Relaxed surfaces of GeS (Fm-3m)

Miller indices refer to the conventional cell with roughly a = 5.3 Å. A slab's termination, or an adsorbate's site, needn't be the most stable one. Unless it was free, the lattice is the bulk crystal's, which may come from another functional.

A (100) slab (6 Ge and 6 S atoms), relaxed in r2SCAN with the first 4 atoms held:
12
Lattice="3.8146 0 0 0 3.8146 0 0 0 27.3868" pbc="T T F"
Ge 0 0 12.345
S 1.907 1.907 12.345
S 0 0 15.042
Ge 1.907 1.907 15.042
Ge 0 0 6.894
S 1.907 1.907 6.883
S 0 0 9.305
Ge 1.907 1.907 9.294
Ge 0 0 18.093
S 1.907 1.907 18.082
S 0 0 20.504
Ge 1.907 1.907 20.493

A (110) slab (16 Ge and 16 S atoms), relaxed in r2SCAN with the first 12 atoms held:
32
Lattice="5.3947 0 0 0 7.6293 0 0 0 29.1585" pbc="T T F"
S 0 1.907 12.672
Ge 2.697 1.907 12.672
S 0 5.722 12.672
Ge 2.697 5.722 12.672
Ge 0 0 14.579
S 2.697 0 14.579
Ge 0 3.815 14.579
S 2.697 3.815 14.579
S 0 1.907 16.487
Ge 2.697 1.907 16.487
S 0 5.722 16.487
Ge 2.697 5.722 16.487
Ge 0 0 6.994
S 2.697 0 6.958
Ge 2.697 1.73 8.63
S 0 1.756 8.638
S 0 5.873 8.638
Ge 2.697 5.899 8.63
Ge 0 0 10.371
S 2.697 0 10.419
Ge 0 3.815 11.021
S 2.697 3.815 10.984
Ge 0 0 18.138
S 2.697 0 18.174
S 2.697 3.815 18.74
Ge 0 3.815 18.787
S 0 2.058 20.521
Ge 2.697 2.084 20.529
Ge 2.697 5.545 20.529
S 0 5.571 20.521
Ge 0 3.815 22.164
S 2.697 3.815 22.2

A (210) slab (13 Ge and 13 S atoms), relaxed in r2SCAN with the first 10 atoms held:
26
Lattice="5.3947 0 0 -2.6974 6.0315 0 0 0 28.3755" pbc="T T F"
S 0 3.619 11.775
Ge 2.697 3.619 11.775
S 0 0 12.981
Ge 2.697 0 12.981
Ge 0 2.413 14.188
S 2.697 2.413 14.188
S 0 4.825 15.394
Ge 2.697 4.825 15.394
S 0 1.206 16.6
Ge 2.697 1.206 16.6
S 0 5.93 6.998
Ge 2.697 5.909 7.08
Ge 2.697 2.068 7.945
S 0 2.09 7.978
Ge 0 4.903 9.228
S 2.697 4.887 9.298
Ge 0 1.206 10.312
S 2.697 1.192 10.276
Ge 0 3.619 18.064
S 2.697 3.633 18.099
S 0 5.97 19.078
Ge 2.697 5.954 19.147
S 0 2.735 20.398
Ge 2.697 2.757 20.431
Ge 0 4.948 21.296
S 2.697 4.927 21.378

A (311) slab (20 Ge and 20 S atoms), relaxed in r2SCAN with the first 18 atoms held:
40
Lattice="6.6071 0 0 2.2024 7.3045 0 0 0 30.1657" pbc="T T F"
Ge 4.405 0.664 11.83
Ge 5.506 4.316 11.83
S 6.607 1.992 12.643
S 7.708 5.644 12.643
Ge 2.202 3.32 13.456
Ge 3.304 6.972 13.456
S 3.304 0.996 14.27
S 4.405 4.648 14.27
Ge 5.506 2.324 15.083
Ge 6.607 5.976 15.083
S 0 0 15.896
S 1.101 3.652 15.896
Ge 2.202 1.328 16.709
Ge 3.304 4.98 16.709
S 4.405 2.656 17.523
S 5.506 6.308 17.523
Ge 5.506 0.332 18.336
Ge 6.607 3.984 18.336
Ge 6.558 0.044 7.197
S 1.912 1.253 7.757
S 3.095 5.236 7.771
Ge 5.142 6.462 8.418
Ge 4.606 2.694 8.72
S 5.487 0.443 9.429
S 6.543 3.895 9.479
Ge 1.047 1.77 10.066
Ge 2.297 5.313 10.094
S 3.374 3.01 10.819
S 4.45 6.567 10.85
S 1.056 1.733 19.316
S 2.132 5.291 19.347
Ge 3.209 2.987 20.071
Ge 4.458 6.531 20.099
S 4.423 0.554 20.737
S 5.57 4.405 20.687
Ge 7.507 5.607 21.446
Ge 6.972 1.838 21.747
S 2.411 3.065 22.395
S 3.594 7.048 22.409
Ge 3.352 0.952 22.968
